Relaxed structures from a DFT study of a vacancy of Se in free-standing monolayer 2H-WSe2

They can include metastable forms and reference structures, such as a clean host or a free molecule. Learned potentials proposed many of the starting structures, and made any amorphous part.

A slab (Se161W81), relaxed in r2SCAN+rVV10:
242
Lattice="29.6926 0 0 -14.8463 25.7145 0 0 0 19" pbc="T T F"
Se 0 1.905 7.664
Se 3.285 1.928 7.847
Se 26.407 1.928 7.846
Se -1.662 4.738 7.846
Se 1.663 4.738 7.847
Se -13.223 24.763 7.847
Se 13.224 24.763 7.846
Se 6.596 1.912 7.925
Se 23.096 1.912 7.924
Se 4.957 4.766 7.916
Se 24.736 4.766 7.915
Se -3.304 7.614 7.924
Se 0 7.622 7.898
Se 3.304 7.614 7.925
Se -1.652 10.478 7.946
Se 1.653 10.478 7.946
Se -11.554 21.903 7.924
Se -8.248 21.902 7.946
Se 8.248 21.902 7.946
Se 11.554 21.903 7.924
Se 14.846 21.896 7.915
Se -9.895 24.761 7.898
Se -6.595 24.764 7.946
Se 6.595 24.764 7.946
Se 9.895 24.76 7.897
Se 9.898 1.909 7.967
Se 13.197 1.908 7.986
Se 16.495 1.908 7.986
Se 19.795 1.909 7.966
Se 8.252 4.765 7.961
Se 11.549 4.765 7.988
Se 14.846 4.765 7.997
Se 18.143 4.765 7.987
Se 21.44 4.765 7.961
Se 6.604 7.621 7.961
Se 9.901 7.621 7.988
Se 13.198 7.621 8.003
Se 16.494 7.621 8.003
Se 19.791 7.621 7.988
Se 23.089 7.621 7.961
Se -4.953 10.474 7.966
Se 4.953 10.474 7.967
Se 8.252 10.477 7.988
Se 11.55 10.476 8.003
Se 14.846 10.476 8.008
Se 18.143 10.476 8.003
Se 21.441 10.477 7.987
Se -6.602 13.332 7.985
Se -3.302 13.334 7.973
Se 0 13.336 7.967
Se 3.302 13.334 7.973
Se 6.602 13.332 7.986
Se 9.9 13.332 7.997
Se 13.198 13.331 8.003
Se 16.495 13.331 8.003
Se 19.792 13.332 7.996
Se -8.251 16.189 7.985
Se -4.951 16.189 7.982
Se -1.65 16.191 7.98
Se 1.65 16.191 7.98
Se 4.951 16.189 7.982
Se 8.251 16.189 7.986
Se 11.549 16.187 7.987
Se 14.846 16.186 7.988
Se 18.144 16.187 7.987
Se -9.901 19.046 7.966
Se -6.599 19.045 7.973
Se -3.299 19.047 7.98
Se 0 19.048 7.982
Se 3.299 19.047 7.98
Se 6.599 19.045 7.973
Se 9.901 19.045 7.966
Se 13.197 19.042 7.961
Se 16.495 19.042 7.961
Se -4.947 21.904 7.967
Se -1.649 21.906 7.98
Se 1.649 21.906 7.98
Se 4.947 21.904 7.967
Se -3.298 24.765 7.973
Se 0 24.765 7.983
Se 3.297 24.764 7.973
W 0 0.138 9.439
W -1.53 2.788 9.439
W 1.53 2.788 9.44
W 3.26 0.023 9.512
W 26.433 0.023 9.511
W 0 5.669 9.512
W 6.576 0.007 9.585
W 9.886 0.002 9.626
W 13.193 0.001 9.646
W 16.5 0.001 9.646
W 19.807 0.002 9.626
W 23.117 0.007 9.585
W 4.913 2.857 9.564
W 8.227 2.855 9.617
W 11.539 2.856 9.645
W 18.154 2.856 9.645
W 21.465 2.854 9.616
W 24.779 2.857 9.563
W -3.282 5.683 9.563
W 3.282 5.683 9.563
W 6.584 5.706 9.612
W 9.889 5.711 9.645
W 19.804 5.711 9.645
W 23.109 5.706 9.611
W -1.645 8.549 9.585
W 1.645 8.549 9.585
W -4.936 8.555 9.616
W 4.936 8.555 9.616
W 8.241 8.566 9.645
W 21.452 8.566 9.644
W -6.593 11.422 9.645
W -3.295 11.417 9.626
W 0 11.416 9.616
W 3.295 11.417 9.626
W 6.593 11.422 9.645
W -4.948 14.282 9.645
W -1.649 14.28 9.638
W 1.649 14.28 9.638
W 4.948 14.282 9.646
W -6.601 17.146 9.645
W -3.3 17.142 9.645
W 0 17.141 9.645
W 3.3 17.142 9.645
W 6.601 17.146 9.645
W -9.901 17.151 9.645
W 9.901 17.151 9.645
W 13.198 17.152 9.645
W 16.495 17.152 9.644
W -11.555 20.019 9.616
W -8.256 20.009 9.626
W -4.954 20.004 9.638
W -1.651 20.001 9.645
W 1.651 20.001 9.645
W 4.954 20.004 9.638
W 8.256 20.009 9.626
W 11.555 20.019 9.616
W 14.846 20.017 9.611
W -13.215 22.888 9.563
W -9.915 22.873 9.585
W -6.609 22.864 9.616
W -3.305 22.86 9.638
W 0 22.859 9.645
W 3.305 22.86 9.638
W 6.609 22.864 9.616
W 9.915 22.873 9.585
W 13.215 22.888 9.563
W 14.846 2.856 9.655
W 13.194 5.712 9.662
W 16.499 5.712 9.662
W 11.543 8.569 9.664
W 14.846 8.57 9.671
W 18.149 8.569 9.664
W 9.894 11.427 9.662
W 13.196 11.429 9.671
W 16.497 11.429 9.671
W 19.798 11.427 9.661
W -8.247 14.286 9.654
W 8.247 14.286 9.655
W 11.547 14.289 9.662
W 14.846 14.29 9.664
W 18.146 14.289 9.661
Se 3.163 1.908 11.167
Se 26.529 1.908 11.166
Se -1.584 4.643 11.166
Se 1.584 4.643 11.167
Se 4.908 4.738 11.249
Se 24.785 4.738 11.248
Se 0 7.549 11.222
Se 14.846 21.952 11.248
Se -9.958 24.797 11.222
Se 9.958 24.797 11.221
Se -13.267 24.878 11.167
Se 13.267 24.878 11.166
Se 6.541 1.904 11.253
Se 9.869 1.903 11.293
Se 13.188 1.903 11.313
Se 16.505 1.903 11.313
Se 19.824 1.903 11.293
Se 23.152 1.904 11.253
Se 8.219 4.751 11.29
Se 11.533 4.756 11.316
Se 14.846 4.757 11.324
Se 18.16 4.756 11.315
Se 21.473 4.751 11.289
Se -3.27 7.57 11.253
Se 3.269 7.57 11.253
Se 6.574 7.6 11.29
Se 9.882 7.61 11.316
Se 13.191 7.614 11.331
Se 16.501 7.614 11.331
Se 19.811 7.61 11.316
Se 23.118 7.6 11.289
Se -1.642 10.44 11.272
Se 1.642 10.44 11.272
Se -4.933 10.452 11.293
Se 4.933 10.452 11.293
Se 8.235 10.467 11.316
Se 11.54 10.474 11.331
Se 14.846 10.476 11.336
Se 18.153 10.474 11.33
Se 21.457 10.467 11.315
Se -6.592 13.327 11.312
Se -3.294 13.317 11.3
Se 0 13.313 11.294
Se 3.294 13.317 11.301
Se 6.592 13.327 11.313
Se 9.893 13.336 11.324
Se 13.195 13.341 11.331
Se 16.498 13.341 11.33
Se 19.8 13.336 11.324
Se -8.25 16.199 11.312
Se -4.95 16.19 11.309
Se -1.65 16.184 11.307
Se 1.65 16.184 11.307
Se 4.95 16.19 11.31
Se 8.25 16.2 11.313
Se 11.549 16.206 11.315
Se 14.846 16.209 11.316
Se 18.144 16.206 11.315
Se 0 19.048 11.309
Se -9.91 19.073 11.293
Se -6.61 19.06 11.3
Se -3.305 19.051 11.307
Se 3.305 19.051 11.307
Se 6.61 19.06 11.301
Se 9.91 19.073 11.293
Se 13.201 19.078 11.289
Se 16.491 19.078 11.289
Se -8.276 21.93 11.272
Se -4.967 21.915 11.294
Se -1.656 21.909 11.307
Se 1.656 21.909 11.307
Se 4.967 21.915 11.294
Se 8.276 21.93 11.272
Se -11.575 21.955 11.253
Se 11.575 21.955 11.253
Se -6.634 24.774 11.272
Se -3.316 24.766 11.301
Se 0 24.764 11.31
Se 3.316 24.766 11.301
Se 6.634 24.774 11.272

A slab (Se71W36, charge -1, net moment 1 μB), relaxed in rev-vdW-DF2:
107
Lattice="19.8263 0 0 -9.9132 17.1701 0 0 0 19" pbc="T T F"
Se -0.023 1.906 7.689
Se 16.517 1.926 7.847
Se -1.673 4.787 7.831
Se -8.262 16.201 7.847
Se 3.283 1.923 7.876
Se 6.6 1.912 7.927
Se 9.909 1.912 7.941
Se 13.215 1.913 7.918
Se 1.653 4.721 7.89
Se 4.949 4.765 7.932
Se 8.253 4.769 7.95
Se 11.557 4.772 7.943
Se 14.857 4.778 7.908
Se -3.312 7.637 7.915
Se 0.004 7.634 7.9
Se 3.302 7.617 7.93
Se 13.21 7.636 7.94
Se -4.96 10.493 7.936
Se -1.65 10.494 7.925
Se 1.659 10.493 7.931
Se 4.961 10.488 7.947
Se 11.562 10.492 7.944
Se -6.61 13.35 7.921
Se -3.299 13.351 7.924
Se 0.007 13.355 7.93
Se 3.312 13.354 7.933
Se 6.618 13.358 7.926
Se 9.913 13.351 7.922
Se -4.941 16.209 7.895
Se -1.645 16.218 7.927
Se 1.657 16.218 7.929
Se 4.966 16.219 7.906
Se 8.299 16.227 7.877
Se 6.603 7.627 7.953
Se 9.906 7.631 7.954
Se 8.259 10.492 7.951
W -1.57 2.862 9.441
W 16.56 0.033 9.542
W 0.087 0.126 9.475
W 1.515 2.728 9.506
W -0.021 5.691 9.54
W -6.625 17.167 9.541
W 6.602 -0.002 9.597
W 9.918 0 9.612
W 13.234 0.005 9.597
W 4.923 2.851 9.595
W 8.248 2.856 9.621
W 11.573 2.859 9.616
W 14.891 2.866 9.573
W -3.294 5.709 9.572
W 3.28 5.694 9.595
W 6.593 5.713 9.626
W 9.908 5.721 9.63
W 13.22 5.723 9.612
W -4.952 8.582 9.613
W -1.649 8.575 9.593
W 1.648 8.573 9.601
W 4.942 8.575 9.626
W 8.255 8.585 9.634
W 11.564 8.587 9.628
W -3.301 11.446 9.609
W 0.003 11.444 9.608
W 3.306 11.448 9.617
W -6.609 11.455 9.616
W 6.61 11.461 9.624
W 9.915 11.457 9.62
W -8.264 14.333 9.585
W -4.958 14.314 9.594
W -1.65 14.309 9.606
W 1.66 14.311 9.61
W 4.97 14.321 9.602
W 8.278 14.334 9.586
Se 3.182 1.881 11.232
Se 16.652 1.937 11.197
Se 1.572 4.637 11.21
Se -1.608 4.678 11.217
Se -8.291 16.309 11.236
Se 8.36 16.34 11.196
Se 6.571 1.899 11.285
Se 9.914 1.905 11.295
Se 13.259 1.91 11.277
Se 4.916 4.745 11.288
Se 8.248 4.76 11.306
Se 11.575 4.764 11.299
Se 14.896 4.757 11.268
Se -3.287 7.602 11.274
Se -0.005 7.579 11.255
Se 3.275 7.595 11.29
Se 6.594 7.623 11.308
Se 9.912 7.631 11.311
Se 13.227 7.627 11.298
Se -4.953 10.494 11.291
Se -1.649 10.478 11.283
Se 1.65 10.481 11.289
Se 4.954 10.494 11.3
Se 8.261 10.506 11.305
Se 11.568 10.505 11.302
Se -6.619 13.385 11.279
Se -3.31 13.36 11.282
Se 0.004 13.355 11.287
Se 3.319 13.367 11.289
Se 6.631 13.396 11.287
Se 9.917 13.392 11.28
Se -4.988 16.232 11.257
Se -1.659 16.218 11.285
Se 1.671 16.223 11.286
Se 5.012 16.251 11.255

A slab (Se161W81, charge -1, net moment 1 μB), relaxed in r2SCAN+rVV10:
242
Lattice="29.6926 0 0 -14.8463 25.7145 0 0 0 19" pbc="T T F"
Se -0.025 1.904 7.678
Se 26.385 1.917 7.834
Se -1.669 4.787 7.817
Se -13.194 24.743 7.833
Se 3.277 1.92 7.868
Se 6.589 1.908 7.934
Se 23.092 1.908 7.921
Se 1.65 4.715 7.881
Se 4.942 4.758 7.934
Se 24.731 4.771 7.904
Se -3.306 7.63 7.918
Se 0.003 7.627 7.902
Se 3.295 7.604 7.938
Se 23.088 7.626 7.948
Se -1.65 10.484 7.943
Se -11.545 21.897 7.924
Se -8.239 21.897 7.941
Se 11.557 21.91 7.931
Se 14.849 21.899 7.919
Se -9.88 24.753 7.896
Se -6.59 24.761 7.946
Se 6.6 24.763 7.949
Se 9.904 24.763 7.906
Se 13.23 24.771 7.864
Se 9.893 1.907 7.968
Se 13.194 1.906 7.981
Se 16.495 1.906 7.979
Se 19.794 1.906 7.962
Se 8.241 4.76 7.969
Se 11.541 4.762 7.985
Se 14.841 4.763 7.987
Se 18.14 4.763 7.976
Se 21.438 4.764 7.951
Se 6.592 7.613 7.972
Se 9.891 7.617 7.988
Se 13.19 7.619 7.994
Se 16.49 7.62 7.988
Se 19.789 7.621 7.974
Se -4.952 10.482 7.956
Se 1.653 10.478 7.952
Se 4.947 10.468 7.975
Se 8.244 10.472 7.99
Se 11.542 10.474 7.996
Se 14.841 10.476 7.994
Se 18.14 10.477 7.986
Se 21.44 10.48 7.973
Se -6.6 13.336 7.973
Se -3.298 13.337 7.966
Se 0.004 13.337 7.966
Se 3.303 13.332 7.976
Se 6.599 13.33 7.988
Se 9.895 13.332 7.994
Se 13.193 13.333 7.994
Se 16.492 13.333 7.989
Se 19.792 13.334 7.981
Se -8.248 16.19 7.974
Se -4.946 16.191 7.972
Se -1.645 16.192 7.973
Se 1.655 16.191 7.978
Se 4.953 16.19 7.984
Se 8.251 16.191 7.987
Se 11.546 16.191 7.985
Se 14.844 16.19 7.981
Se 18.144 16.189 7.977
Se -9.896 19.044 7.959
Se -6.593 19.044 7.964
Se -3.293 19.047 7.972
Se 0.006 19.048 7.977
Se 3.304 19.048 7.979
Se 6.603 19.048 7.977
Se 13.197 19.048 7.963
Se 16.497 19.044 7.957
Se 9.903 19.051 7.971
Se -4.941 21.902 7.961
Se -1.644 21.905 7.974
Se 1.654 21.905 7.977
Se 4.952 21.905 7.97
Se 8.252 21.905 7.954
Se -3.295 24.763 7.97
Se 0.003 24.763 7.978
Se 3.301 24.763 7.971
W 0.087 0.121 9.439
W -1.571 2.864 9.408
W 3.279 -0.002 9.518
W 26.433 0.032 9.52
W 1.507 2.727 9.477
W -0.019 5.68 9.518
W 6.585 -0.002 9.589
W 9.891 -0.002 9.625
W 13.196 -0.001 9.641
W 16.501 0 9.641
W 19.807 0.002 9.625
W 23.117 0.008 9.588
W 4.908 2.846 9.578
W 8.225 2.849 9.622
W 11.537 2.853 9.643
W 14.845 2.855 9.647
W 18.152 2.856 9.637
W 21.462 2.856 9.61
W 24.772 2.863 9.551
W -3.286 5.698 9.55
W 3.272 5.678 9.579
W 6.576 5.699 9.624
W 9.883 5.707 9.646
W 16.496 5.712 9.649
W 19.8 5.712 9.632
W 23.103 5.713 9.599
W -4.942 8.565 9.606
W -1.646 8.558 9.583
W 1.641 8.553 9.595
W 4.928 8.551 9.627
W 8.234 8.562 9.649
W 18.146 8.57 9.648
W 21.449 8.57 9.63
W -6.595 11.427 9.632
W -3.296 11.424 9.62
W -0.001 11.421 9.617
W 3.293 11.419 9.632
W 6.589 11.42 9.649
W 19.796 11.429 9.645
W -8.247 14.287 9.641
W -4.946 14.285 9.635
W -1.648 14.283 9.633
W 1.65 14.282 9.638
W 4.947 14.283 9.648
W 18.145 14.289 9.647
W -9.897 17.149 9.635
W -6.597 17.144 9.635
W -3.297 17.143 9.637
W 0.003 17.142 9.641
W 3.302 17.144 9.645
W 6.601 17.147 9.647
W 9.901 17.153 9.646
W 13.198 17.154 9.641
W 16.496 17.152 9.637
W -11.548 20.013 9.612
W -8.248 20.004 9.619
W -4.947 20.001 9.63
W -1.647 20 9.639
W 1.654 20.001 9.642
W 4.956 20.005 9.64
W 8.257 20.012 9.632
W 11.557 20.024 9.621
W 14.852 20.017 9.611
W -13.201 22.885 9.563
W -9.902 22.865 9.584
W -6.601 22.858 9.613
W -3.299 22.857 9.633
W 0.004 22.858 9.641
W 3.307 22.86 9.637
W 6.611 22.865 9.621
W 9.917 22.876 9.594
W 13.22 22.888 9.566
W 13.19 5.711 9.653
W 11.538 8.567 9.658
W 14.842 8.57 9.657
W 9.89 11.426 9.658
W 13.192 11.429 9.66
W 16.494 11.43 9.655
W 8.246 14.286 9.654
W 11.545 14.29 9.656
W 14.845 14.291 9.653
Se 3.164 1.877 11.192
Se 23.151 1.911 11.249
Se 26.531 1.935 11.154
Se 1.562 4.622 11.175
Se -1.604 4.667 11.176
Se 24.78 4.746 11.233
Se -3.279 7.579 11.245
Se -0.008 7.556 11.227
Se 14.853 21.953 11.248
Se -9.941 24.782 11.227
Se 9.964 24.805 11.228
Se -13.232 24.861 11.194
Se 13.302 24.893 11.155
Se 6.542 1.894 11.261
Se 9.872 1.898 11.293
Se 13.189 1.901 11.307
Se 16.504 1.904 11.305
Se 19.822 1.907 11.288
Se 4.897 4.729 11.262
Se 8.218 4.745 11.295
Se 11.533 4.754 11.311
Se 14.845 4.757 11.314
Se 18.158 4.758 11.303
Se 21.47 4.756 11.278
Se 3.26 7.567 11.267
Se 6.57 7.597 11.297
Se 9.88 7.608 11.315
Se 13.19 7.614 11.32
Se 16.499 7.615 11.315
Se 19.807 7.613 11.3
Se 23.113 7.606 11.277
Se -1.647 10.446 11.27
Se 1.637 10.445 11.278
Se -4.938 10.459 11.283
Se 4.93 10.452 11.299
Se 8.234 10.466 11.316
Se 11.54 10.473 11.322
Se 14.845 10.476 11.321
Se 18.15 10.475 11.313
Se 21.454 10.47 11.3
Se -6.593 13.329 11.3
Se -3.295 13.322 11.293
Se -0.002 13.318 11.294
Se 3.293 13.32 11.303
Se 6.592 13.327 11.314
Se 9.893 13.335 11.32
Se 13.196 13.339 11.32
Se 16.497 13.339 11.316
Se 19.799 13.336 11.308
Se -8.248 16.197 11.301
Se -4.948 16.19 11.3
Se -1.649 16.186 11.301
Se 1.65 16.186 11.306
Se 4.95 16.191 11.311
Se 8.252 16.2 11.313
Se 11.551 16.205 11.312
Se 14.848 16.207 11.308
Se 18.146 16.203 11.304
Se -3.301 19.05 11.3
Se 0.002 19.048 11.305
Se -9.903 19.067 11.286
Se -6.603 19.056 11.292
Se 3.306 19.052 11.307
Se 6.611 19.061 11.304
Se 9.913 19.075 11.296
Se 13.206 19.078 11.289
Se 16.497 19.075 11.285
Se -11.565 21.946 11.251
Se -8.266 21.921 11.269
Se -4.959 21.91 11.289
Se -1.651 21.907 11.302
Se 1.657 21.909 11.304
Se 4.967 21.917 11.296
Se 8.277 21.933 11.279
Se 11.582 21.962 11.26
Se -6.624 24.765 11.272
Se -3.31 24.762 11.297
Se 0.003 24.763 11.305
Se 3.316 24.767 11.298
Se 6.635 24.777 11.274
